Relaxed structures: C2/c SrGa4O7(110) on Fd-3m Si(100)

2 cells of SrGa4O7(110) on 6 of Si(100), with [1-12] along [01-3]; the film is strained by +1.0% and −3.4% in the plane and +1.6% along its normal. The learned potential PET-MAD placed the film on the substrate, for up to three pairs of terminations. DFT then relaxed up to 6 Å on each side of the interface, with the rest of the substrate held and the rest of the film rigid, and the same atoms of each slab alone.

The interface (48 Ga, 12 H, 84 O, 102 Si and 12 Sr atoms), relaxed in r2SCAN+rVV10:
258
Lattice="3.8403 7.6806 0 -7.6806 7.6806 0 0 0 60.48" pbc="T T F"
H -1.917 5.5 7.153
H 1.923 5.5 7.153
H -5.758 9.34 7.153
H -1.917 9.34 7.153
H 1.923 9.34 7.153
H -1.917 13.18 7.153
H -1.926 3.691 8.303
H -5.766 7.531 8.303
H -1.926 7.531 8.303
H 1.915 7.531 8.303
H -5.766 11.371 8.303
H -1.926 11.371 8.303
Si -1.92 2.223 8.527
Si -5.761 6.063 8.527
Si -1.92 6.063 8.527
Si 1.92 6.063 8.527
Si -5.761 9.904 8.527
Si -1.92 9.904 8.527
Si -0.001 1.896 9.818
Si -3.842 5.736 9.818
Si -0.001 5.736 9.818
Si -3.842 9.576 9.818
Si -0.001 9.576 9.818
Si -3.842 13.416 9.818
Si 0 3.818 11.175
Si -3.84 7.658 11.175
Si 0 7.658 11.175
Si -3.84 11.499 11.175
Si 0 11.499 11.175
Si -3.84 15.339 11.175
Si -1.921 3.842 12.531
Si 1.92 3.842 12.531
Si -5.761 7.683 12.531
Si -1.921 7.683 12.531
Si 1.92 7.683 12.531
Si -1.921 11.523 12.531
Si -1.92 1.92 13.885
Si -5.76 5.76 13.885
Si -1.92 5.76 13.885
Si 1.92 5.76 13.885
Si -5.76 9.601 13.885
Si -1.92 9.601 13.885
Si 0 1.92 15.243
Si -3.84 5.76 15.243
Si 0 5.76 15.243
Si -3.84 9.601 15.243
Si 0 9.601 15.243
Si -3.84 13.441 15.243
Si 0 0 16.601
Si -3.84 3.84 16.601
Si 0 3.84 16.601
Si -3.84 7.681 16.601
Si 0 7.681 16.601
Si -3.84 11.521 16.601
Si -1.92 3.84 17.959
Si 1.92 3.84 17.959
Si -5.76 7.681 17.959
Si -1.92 7.681 17.959
Si 1.92 7.681 17.959
Si -1.92 11.521 17.959
Si -1.92 1.92 19.316
Si -5.76 5.76 19.316
Si -1.92 5.76 19.316
Si 1.92 5.76 19.316
Si -5.76 9.601 19.316
Si -1.92 9.601 19.316
Si 0 1.92 20.674
Si -3.84 5.76 20.674
Si 0 5.76 20.674
Si -3.84 9.601 20.674
Si 0 9.601 20.674
Si -3.84 13.441 20.674
Si 0 0 22.032
Si -3.84 3.84 22.032
Si 0 3.84 22.032
Si -3.84 7.681 22.032
Si 0 7.681 22.032
Si -3.84 11.521 22.032
Si -1.92 3.84 23.39
Si 1.92 3.84 23.39
Si -5.76 7.681 23.39
Si -1.92 7.681 23.39
Si 1.92 7.681 23.39
Si -1.92 11.521 23.39
Si -1.92 1.92 24.747
Si -5.76 5.76 24.747
Si -1.92 5.76 24.747
Si 1.92 5.76 24.747
Si -5.76 9.601 24.747
Si -1.92 9.601 24.747
Si -3.832 5.705 26.045
Si 0.002 9.467 26.117
Si -3.829 9.636 26.086
Si -3.858 13.534 26.071
Si -0.007 1.951 26.155
Si 0.003 5.74 26.177
Si -3.77 7.636 27.331
Si -0.024 11.429 27.34
Si -3.938 11.63 27.371
Si -7.659 7.72 27.525
Si -0.03 3.84 27.599
Si 0.036 7.599 27.646
Si -1.966 11.646 28.577
Si -5.621 7.627 28.715
Si -2.085 3.862 28.857
Si 1.949 3.94 28.941
Si -2.013 7.532 28.916
Si 2.029 7.557 29.024
Si -2.549 9.686 29.686
Si -4.981 9.574 29.897
Si -5.331 5.717 30.065
Si -1.909 1.949 30.184
Si -2.971 5.618 30.195
Si 1.599 5.715 30.532
O -5.49 9.366 31.528
O 0.745 9.457 31.463
Ga 0.222 2.369 31.571
Ga -1.337 9.987 31.645
O -2.606 5.373 31.839
O 2.72 5.565 31.853
Sr -0.766 6.825 32.426
Sr -6.775 6.89 32.526
O -2.276 8.732 32.708
O -0.403 1.139 32.841
O 0.652 3.727 32.834
Ga -4.063 9.104 32.855
O -1.087 11.328 32.904
Ga 1.688 9.138 33.11
Ga -3.322 4.503 33.31
Ga -5.352 12.118 33.256
O -4.016 10.844 33.517
O -2.147 3.156 33.82
O -4.914 7.849 33.825
O 0.782 7.861 33.965
Ga -0.454 3.789 34.335
Ga -2.382 11.446 34.256
O -0.891 5.552 34.516
O -2.838 13.192 34.501
O 1.974 5.091 34.932
O -3.754 5.184 34.94
Ga -4.234 6.912 35.203
Ga 1.506 6.82 35.254
O 3.164 7.554 35.748
O 0.118 2.885 35.761
O -2.582 7.604 35.751
O -1.859 10.62 35.751
Ga -1.363 6.249 36.129
Ga -3.257 13.9 36.123
Ga -0.589 1.49 36.66
O -5.425 6.908 36.655
O 0.337 6.856 36.713
Ga -2.507 9.206 36.664
Sr -5.762 11.425 37.145
Sr -0.002 11.425 37.145
O -4.17 9.509 37.339
O 1.59 9.509 37.339
O -2.001 5.332 37.535
O -3.921 13.013 37.535
O 0.636 1.313 38.034
Ga -5.37 8.245 37.968
Ga 0.391 8.245 37.968
O -1.284 8.993 38.034
O 0.387 4.181 39.092
O -1.533 11.861 39.092
Ga -1.287 4.93 39.158
Ga -3.207 12.611 39.158
O -4.655 7.842 39.59
O 1.105 7.842 39.59
O -2.486 3.665 39.786
O -4.407 11.346 39.786
Sr -0.895 1.75 39.981
Sr -2.815 9.43 39.981
Ga 1.613 3.985 40.477
O -1.208 6.269 40.465
Ga -0.307 11.666 40.477
O -3.128 13.949 40.465
Ga -5.284 6.936 41.016
Ga 0.477 6.936 41.016
O 0.9 2.618 41.426
O -4.059 5.578 41.426
O 1.701 5.578 41.426
O -1.02 10.299 41.426
Ga -2.391 6.305 41.922
Ga -4.311 13.986 41.922
O -2.834 8.062 42.105
O 2.926 8.062 42.105
O -5.689 7.633 42.649
O 0.072 7.633 42.649
Ga -6.132 9.39 42.831
Ga -0.371 9.39 42.831
O -1.743 5.397 43.329
O -4.463 10.117 43.326
O 1.297 10.117 43.326
O -3.663 13.078 43.329
Ga -3.239 8.76 43.738
Ga 2.521 8.76 43.738
O 0.366 1.746 44.289
Ga -2.456 4.03 44.277
O -1.554 9.427 44.289
Ga -4.376 11.711 44.277
Sr -5.708 6.266 44.773
Sr 0.052 6.266 44.773
O -4.117 4.35 44.967
O 1.644 4.35 44.967
O -3.867 7.854 45.163
O 1.893 7.854 45.163
Ga 0.445 3.085 45.596
Ga -1.476 10.766 45.596
O -1.23 3.834 45.662
O -3.15 11.514 45.662
O -1.479 6.702 46.72
O -3.399 14.383 46.72
Ga -3.153 7.451 46.786
Ga 2.607 7.451 46.786
O 1.159 2.683 47.219
O -0.761 10.363 47.219
O -4.353 6.187 47.414
O 1.408 6.187 47.414
Sr -2.761 4.271 47.609
Sr -4.681 11.952 47.609
Ga -6.014 6.506 48.105
Ga -0.253 6.506 48.105
O -3.074 8.79 48.093
O 2.686 8.79 48.093
Ga 0.53 1.768 48.635
Ga -1.39 9.448 48.635
O -5.923 8.105 49.031
O -0.162 8.105 49.031
O -0.978 5.162 49.062
O -2.898 12.843 49.062
Ga -4.266 8.848 49.556
Ga 1.495 8.848 49.556
O -2.833 2.916 49.721
O -4.753 10.596 49.721
O 0.063 2.476 50.243
O -1.857 10.157 50.243
Ga -0.319 4.234 50.436
Ga -2.239 11.914 50.436
O -3.628 7.894 50.937
O 2.133 7.894 50.937
O -4.479 4.956 51.104
O 1.282 4.956 51.104
Ga -3.321 3.445 51.415
Ga -5.241 11.126 51.415
O -1.553 4.222 51.888
O -3.473 11.902 51.888
Ga -4.438 6.631 51.961
Ga 1.322 6.63 51.961
Sr -0.037 1.324 52.475
Sr -1.957 9.005 52.475
O -6.129 6.971 52.555
O -0.368 6.971 52.555
Ga -1.674 5.794 52.741
O -5.72 10.099 52.736
O 0.04 10.099 52.736
Ga -3.594 13.474 52.741
O -3.154 6.565 53.297
O 2.607 6.564 53.297

The strained slab of C2/c SrGa4O7(110) alone (48 Ga, 84 O and 12 Sr atoms), relaxed in r2SCAN+rVV10:
144
Lattice="3.8403 7.6806 0 -7.6806 7.6806 0 0 0 35.84" pbc="T T F"
O -5.357 9.103 7.009
O 0.403 9.103 7.009
Ga 0.852 2.185 7.593
O -2.799 5.581 7.569
Ga -1.068 9.866 7.593
O -4.719 13.261 7.568
O -0.458 1.012 7.747
O -2.378 8.693 7.747
Sr -6.546 6.658 7.819
Sr -0.786 6.658 7.819
Ga -4.068 9.036 8.344
Ga 1.693 9.036 8.343
O 0.725 3.768 8.415
O -1.195 11.449 8.415
Ga -3.269 4.55 8.888
Ga -5.19 12.23 8.888
O -2.107 3.039 9.187
O -4.028 10.72 9.187
O -4.888 7.784 9.372
O 0.872 7.784 9.371
Ga -0.509 3.762 9.867
Ga -2.429 11.443 9.867
O -0.891 5.52 10.053
O -2.811 13.201 10.053
O -3.76 5.074 10.58
O 2.001 5.074 10.58
Ga -4.239 6.826 10.747
Ga 1.521 6.826 10.747
O 0.138 2.823 11.236
O -1.782 10.504 11.236
O -2.583 7.569 11.261
O 3.178 7.569 11.261
Ga -1.35 6.232 11.665
Ga -3.27 13.913 11.666
Ga -0.585 1.477 12.203
O -5.425 6.89 12.209
O 0.336 6.89 12.209
Ga -2.505 9.158 12.203
Sr -5.753 11.412 12.687
Sr 0.007 11.412 12.687
O -4.162 9.496 12.881
O 1.599 9.496 12.881
O -1.992 5.319 13.077
O -3.912 13 13.077
Ga -5.361 8.231 13.51
Ga 0.399 8.231 13.51
O 0.645 1.299 13.576
O -1.275 8.98 13.576
O 0.396 4.167 14.634
O -1.524 11.848 14.634
Ga -1.278 4.917 14.7
Ga -3.199 12.597 14.7
O -4.647 7.829 15.133
O 1.114 7.829 15.133
O -2.478 3.652 15.328
O -4.398 11.333 15.328
Sr -0.886 1.737 15.523
Sr -2.806 9.417 15.523
Ga 1.622 3.972 16.019
O -1.2 6.256 16.007
Ga -0.298 11.652 16.019
O -3.12 13.936 16.007
Ga -5.275 6.923 16.558
Ga 0.486 6.923 16.558
O 0.908 2.605 16.968
O -4.05 5.565 16.968
O 1.71 5.565 16.968
O -1.012 10.286 16.968
Ga -2.383 6.292 17.464
Ga -4.303 13.973 17.464
O -2.826 8.049 17.647
O 2.935 8.049 17.647
O -5.68 7.62 18.192
O 0.08 7.62 18.192
Ga -6.123 9.377 18.374
Ga -0.362 9.377 18.374
O -1.734 5.384 18.871
O -4.454 10.104 18.868
O 1.306 10.104 18.868
O -3.654 13.065 18.871
Ga -3.231 8.747 19.28
Ga 2.53 8.747 19.28
O 0.375 1.733 19.831
Ga -2.447 4.017 19.819
O -1.545 9.414 19.831
Ga -4.367 11.697 19.819
Sr -5.699 6.252 20.315
Sr 0.061 6.252 20.315
O -4.108 4.337 20.509
O 1.653 4.337 20.509
O -3.859 7.84 20.705
O 1.902 7.84 20.705
Ga 0.453 3.072 21.138
Ga -1.467 10.753 21.138
O -1.221 3.821 21.204
O -3.141 11.501 21.204
O -1.47 6.689 22.262
Ga -3.145 7.438 22.328
Ga 2.616 7.438 22.328
O -3.391 14.369 22.262
O 1.168 2.67 22.761
O -0.753 10.35 22.761
O -4.344 6.173 22.956
O 1.416 6.173 22.956
Sr -2.752 4.258 23.151
Sr -4.673 11.939 23.151
Ga -6.005 6.493 23.647
Ga -0.245 6.493 23.647
O -3.066 8.777 23.635
O 2.695 8.777 23.635
Ga 0.539 1.754 24.177
Ga -1.382 9.435 24.177
O -0.969 5.149 24.605
O -5.914 8.092 24.573
O -0.153 8.092 24.573
O -2.89 12.83 24.605
Ga -4.257 8.835 25.098
Ga 1.503 8.835 25.098
O -2.824 2.903 25.263
O -4.744 10.583 25.263
O 0.072 2.463 25.785
O -1.849 10.144 25.785
Ga -0.31 4.22 25.978
Ga -2.23 11.901 25.978
O -3.619 7.881 26.48
O 2.141 7.881 26.48
O -4.47 4.943 26.646
O 1.29 4.943 26.646
Ga -3.312 3.432 26.957
Ga -5.233 11.112 26.957
O -1.544 4.209 27.43
O -3.464 11.889 27.43
Ga -4.429 6.617 27.504
Ga 1.331 6.617 27.504
Sr -0.028 1.311 28.017
Sr -1.948 8.992 28.017
O -6.12 6.958 28.098
O -0.359 6.958 28.098
Ga -1.665 5.78 28.283
O -5.712 10.086 28.278
O 0.049 10.086 28.278
Ga -3.585 13.461 28.283
O -3.145 6.551 28.839
O 2.616 6.551 28.839
